Relaxed structures: P212121 As2O5(110) on P21 Te2O5(10-1)

1 cell of As2O5(110) on 2 of Te2O5(10-1), with [001] along [101]; the film is strained by −3.1% and −4.0% in the plane and +2.6% along its normal. The learned potential PET-MAD placed the film on the substrate, for up to three pairs of terminations. DFT then relaxed up to 6 Å on each side of the interface, with the rest of the substrate held and the rest of the film rigid, and the same atoms of each slab alone.

The interface (40 As, 180 O and 32 Te atoms), relaxed in r2SCAN+rVV10:
252
Lattice="0 8.3112 0 -9.3615 0 0 0 0 56" pbc="T T F"
O -5.601 1.357 7.417
O -0.921 1.357 7.417
O -6.053 6.88 7.93
O -1.373 6.88 7.93
Te -4.783 5.398 8.526
Te -0.102 5.398 8.526
Te -5.196 0.156 8.671
Te -0.515 0.156 8.671
O -8.536 7.078 8.972
O -3.856 7.078 8.972
O -7.769 4.603 9.175
O -3.088 4.603 9.175
O -8.544 1.357 9.498
O -3.863 1.357 9.498
O -6.208 0.047 10.278
O -1.527 0.047 10.278
O -5.422 5.278 10.374
O -0.742 5.278 10.374
O -6.5 2.749 10.47
O -1.819 2.749 10.47
Te -7.087 4.508 11.03
Te -2.406 4.508 11.03
Te -7.51 1.221 11.111
Te -2.829 1.221 11.111
O -8.379 8.001 11.753
O -3.698 8.001 11.753
O -8.619 2.595 11.97
O -3.938 2.595 11.97
O -6.311 1.174 12.662
O -1.63 1.174 12.662
O -6.001 4.062 12.814
O -1.32 4.062 12.814
Te -5.186 2.538 13.534
Te -0.505 2.538 13.534
Te -9.352 7.54 13.505
Te -4.672 7.54 13.505
O -8.923 0.985 14.132
O -4.242 0.985 14.132
O -7.709 6.898 14.126
O -3.029 6.898 14.126
O -8.651 3.644 14.501
O -3.97 3.644 14.501
O -6.311 2.309 15.079
O -1.63 2.309 15.079
O -6.583 4.969 15.449
O -1.902 4.969 15.449
O -5.369 7.367 15.455
O -0.688 7.367 15.455
Te -7.526 3.416 16.047
Te -2.845 3.416 16.047
Te -7.012 6.725 16.076
Te -2.331 6.725 16.076
O -8.377 1.897 16.697
O -3.696 1.897 16.697
O -8.637 4.744 16.945
O -3.957 4.744 16.945
O -6.297 3.344 17.564
O -1.616 3.344 17.564
O -6.036 6.191 17.812
O -1.356 6.191 17.812
Te -9.352 1.363 18.433
Te -4.672 1.363 18.433
Te -5.186 4.672 18.463
Te -0.505 4.672 18.463
O -7.709 0.721 19.055
O -3.029 0.721 19.055
O -8.923 3.119 19.06
O -4.242 3.119 19.06
O -8.651 5.778 19.43
O -3.97 5.778 19.43
O -6.311 4.443 20.008
O -1.63 4.443 20.008
O -5.369 1.189 20.383
O -0.688 1.189 20.383
O -6.583 7.102 20.378
O -1.902 7.102 20.378
Te -7.012 0.547 21.005
Te -2.331 0.547 21.005
Te -7.526 5.549 20.975
Te -2.845 5.549 20.975
O -8.375 4.071 21.706
O -3.667 4.051 21.686
O -8.623 6.952 21.799
O -3.928 6.888 21.938
O -1.534 5.525 22.478
O -6.319 5.524 22.556
O -1.33 0.112 22.714
O -6.006 0.046 22.786
Te -0.42 6.921 23.33
Te -4.806 3.509 23.422
Te -5.19 6.822 23.447
Te -0.234 3.659 23.499
O -3.239 2.68 24.03
O -8.883 5.371 24.028
O -4.252 5.278 24.066
O -7.989 2.828 24.183
O -8.504 8.07 24.183
O -4.036 7.946 24.499
O -1.719 6.721 24.727
O -6.346 6.649 25.093
O -1.585 1.183 25.298
O -5.566 3.514 25.252
O -1.012 3.727 25.322
O -6.278 1.07 25.389
Te -2.631 8.012 25.777
Te -7.189 2.697 25.938
Te -7.507 7.971 25.865
Te -2.593 2.761 26.044
O -9.082 6.901 26.292
O -8.431 1.139 26.557
O -3.639 0.931 26.733
O -2.107 6.887 27.216
O -1.374 2.305 27.635
O -6.537 7.817 27.622
As -0.44 6.204 27.701
O -8.238 5.263 27.781
O -1.417 4.935 28.407
O -3.697 3.531 28.644
As -1.046 3.302 28.929
O -6.042 5.43 28.918
O -0.135 7.367 28.905
O -8.71 3.069 28.96
As -7.519 4.39 29.147
As -6.086 7.126 29.118
O -6.397 3.066 29.277
O -2.321 0.504 29.385
O -4.475 7.403 29.445
As -4.709 3.144 29.858
O -4.83 1.449 30.137
O -7.198 7.562 30.32
As -1.05 7.852 30.339
O -1.647 3.292 30.483
O -8.2 5.016 30.546
As -3.581 0.282 30.615
O -0.282 1.021 30.76
O -2.486 7.174 31.071
O -4.509 4 31.289
O -0.125 6.875 31.461
As -7.802 6.409 31.683
O -2.799 1.437 31.806
As -1.171 2.096 31.908
O -8.928 2.905 31.946
O -6.121 5.847 31.874
O -4.643 8.15 32.047
O -6.607 3.365 32.723
As -5.315 4.604 32.904
O -7.498 7.765 32.851
O -1.754 3.484 32.996
O -8.455 5.415 33.078
O -3.847 5.635 33.052
As -8.194 3.746 33.202
O -0.67 1.095 33.3
As -3.979 7.305 33.363
O -4.45 3.268 33.766
O -2.367 7.537 33.754
As -2.848 3.167 34.249
O -6.039 5.141 34.483
As -8.028 7.826 34.451
O -2.976 1.522 34.632
O -5.112 7.632 34.595
As -1.517 0.485 34.73
O -7.632 1.137 34.72
O -8.713 3.475 34.75
O -0.27 7.483 34.888
O -2.273 4.082 35.538
O -7.36 6.901 35.687
As -5.639 6.316 35.78
O -0.683 1.617 35.852
As -8.378 2.155 36.04
O -3.956 5.844 36.029
O -6.691 2.771 36.101
O -2.403 8.162 36.224
O -4.426 3.385 36.877
O -5.386 7.694 37.028
As -3.156 4.641 37.096
O -6.317 5.326 37.146
O -8.919 3.495 37.2
O -1.695 5.657 37.257
O -7.952 1.056 37.395
As -6.024 3.676 37.354
As -1.818 7.321 37.552
O -2.295 3.268 37.941
O -0.212 7.537 37.929
As -0.693 3.167 38.424
As -5.874 7.826 38.626
O -3.884 5.141 38.658
O -0.821 1.522 38.806
O -2.957 7.632 38.77
As -8.724 0.485 38.904
O -5.477 1.137 38.894
O -6.559 3.475 38.925
O -7.477 7.483 39.063
O -0.118 4.082 39.713
O -5.205 6.901 39.862
O -7.89 1.617 40.027
As -3.484 6.316 39.955
As -6.223 2.155 40.214
O -1.801 5.844 40.204
O -4.536 2.771 40.276
O -0.248 8.162 40.398
O -2.271 3.385 41.052
O -3.231 7.694 41.203
As -1.001 4.641 41.271
O -4.162 5.326 41.321
O -6.764 3.495 41.375
O -8.901 5.657 41.432
As -3.87 3.676 41.529
O -5.798 1.056 41.569
As -9.025 7.321 41.727
O -0.141 3.268 42.115
O -7.419 7.537 42.104
As -7.9 3.167 42.598
O -1.726 5.143 42.818
As -3.722 7.853 42.78
O -0.818 7.644 42.911
O -3.411 1.198 42.96
O -8.02 1.521 42.99
As -6.559 0.476 43.097
O -4.397 3.552 43.111
O -5.306 7.492 43.245
O -7.327 4.076 43.903
O -3.03 6.923 44.002
As -1.329 6.331 44.102
O -5.746 1.654 44.186
As -4.093 2.2 44.324
O -2.337 2.709 44.382
O -9.035 5.797 44.423
O -7.346 8.156 44.64
O -0.062 3.318 45.346
O -1.015 7.748 45.291
O -2.096 5.264 45.416
O -3.525 0.897 45.521
As -8.15 4.627 45.481
O -4.51 3.404 45.587
As -1.701 3.639 45.615
O -6.766 5.729 45.694
As -6.969 7.391 46.106
O -7.265 3.333 46.401
O -5.301 7.359 46.742
As -5.623 3.189 46.931
As -4.174 0.367 46.995
As -1.121 7.561 46.958
O -5.651 1.44 47.095
O -2.137 3.22 47.193
O -8.8 5.297 47.225
O -8.153 7.818 47.164
O -2.844 7.369 47.267
O -0.708 5.842 47.482
O -0.87 0.816 47.667
O -5.154 4.046 48.203
O -3.511 1.246 48.398
As -1.915 2.01 48.524

The strained slab of P212121 As2O5(110) alone (40 As and 100 O atoms), relaxed in r2SCAN+rVV10:
140
Lattice="0 8.3112 0 -9.3615 0 0 0 0 34.56" pbc="T T F"
As -0.601 6.149 6.76
O -1.463 2.287 6.987
O -8.277 5.624 6.977
O -6.608 0.125 7.156
O -1.416 5 7.834
O -8.584 3.285 7.98
O -0.565 7.516 7.957
As -0.961 3.313 8.107
O -6.087 5.715 8.095
As -7.495 4.641 8.231
O -3.455 1.232 8.33
O -6.266 3.326 8.275
O -3.617 2.664 8.4
As -6.229 7.447 8.354
O -4.66 7.467 9.038
As -5.033 3.01 9.385
O -7.41 7.526 9.644
As -0.886 7.754 9.602
O -0.481 1.06 9.814
O -1.391 3.404 9.781
O -8.037 4.951 9.821
As -3.843 0.45 9.957
O -5.393 1.494 10.008
O -2.515 7.504 9.972
O -4.548 4.13 10.521
O -0.199 6.72 10.725
As -7.768 6.345 10.945
O -2.896 1.63 10.958
As -1.204 2.165 11.102
O -8.838 2.73 11.248
O -6.082 5.921 11.255
O -4.593 8.176 11.474
O -6.572 3.368 11.991
O -7.601 7.748 12.109
As -5.306 4.622 12.201
O -1.72 3.496 12.286
O -8.46 5.348 12.32
O -3.803 5.611 12.345
O -0.748 1.054 12.488
As -8.181 3.681 12.459
As -3.942 7.264 12.697
O -4.431 3.263 13.045
O -2.347 7.532 13.033
As -2.829 3.163 13.528
As -8.009 7.822 13.73
O -6.019 5.137 13.762
O -2.957 1.518 13.91
O -5.092 7.628 13.874
As -1.498 0.48 14.008
O -7.612 1.133 13.998
O -8.694 3.47 14.029
O -0.251 7.478 14.167
O -2.253 4.077 14.817
O -7.341 6.896 14.966
O -0.664 1.612 15.131
As -5.619 6.312 15.059
As -8.358 2.15 15.319
O -3.936 5.84 15.308
O -6.671 2.766 15.38
O -2.383 8.158 15.502
O -4.407 3.381 16.156
O -5.366 7.689 16.307
As -3.136 4.636 16.375
O -6.297 5.321 16.425
O -8.899 3.491 16.479
O -1.675 5.652 16.536
As -6.005 3.671 16.633
O -7.933 1.051 16.674
As -1.798 7.316 16.831
O -2.276 3.263 17.219
O -0.193 7.532 17.208
As -0.674 3.163 17.703
O -3.865 5.137 17.937
As -5.854 7.822 17.905
O -2.937 7.628 18.049
O -0.802 1.518 18.085
As -8.704 0.48 18.183
O -5.458 1.133 18.173
O -6.539 3.47 18.204
O -7.458 7.478 18.342
O -0.099 4.077 18.991
O -5.186 6.896 19.141
As -3.465 6.312 19.234
O -7.871 1.612 19.306
As -6.204 2.15 19.493
O -1.782 5.84 19.483
O -4.517 2.766 19.555
O -0.229 8.158 19.677
O -2.252 3.381 20.331
As -0.982 4.636 20.55
O -3.212 7.689 20.482
O -4.142 5.321 20.6
O -6.745 3.491 20.654
O -8.882 5.652 20.711
O -5.778 1.051 20.848
As -3.85 3.671 20.808
As -9.005 7.316 21.006
O -0.121 3.263 21.394
O -7.399 7.532 21.383
As -7.881 3.163 21.877
O -1.706 5.139 22.097
As -3.702 7.848 22.059
O -3.391 1.193 22.239
O -0.798 7.639 22.19
O -8.001 1.516 22.269
As -6.539 0.472 22.376
O -4.377 3.547 22.39
O -5.287 7.487 22.523
O -7.307 4.072 23.182
O -3.01 6.918 23.281
As -1.31 6.326 23.38
O -5.726 1.65 23.465
As -4.074 2.195 23.603
O -2.318 2.704 23.661
O -9.016 5.792 23.702
O -7.327 8.152 23.919
O -0.043 3.314 24.624
O -0.996 7.743 24.57
O -2.077 5.259 24.695
O -3.505 0.893 24.8
As -8.13 4.622 24.76
O -4.49 3.4 24.866
As -1.682 3.635 24.894
O -6.747 5.724 24.973
As -6.95 7.386 25.385
O -7.245 3.328 25.68
O -5.282 7.354 26.021
As -5.604 3.184 26.21
As -1.102 7.557 26.236
As -4.155 0.363 26.274
O -5.632 1.435 26.373
O -8.133 7.813 26.443
O -2.118 3.215 26.472
O -8.781 5.292 26.504
O -2.825 7.364 26.545
O -0.689 5.837 26.761
O -0.85 0.811 26.946
O -5.134 4.041 27.481
O -3.492 1.242 27.677
As -1.896 2.005 27.803
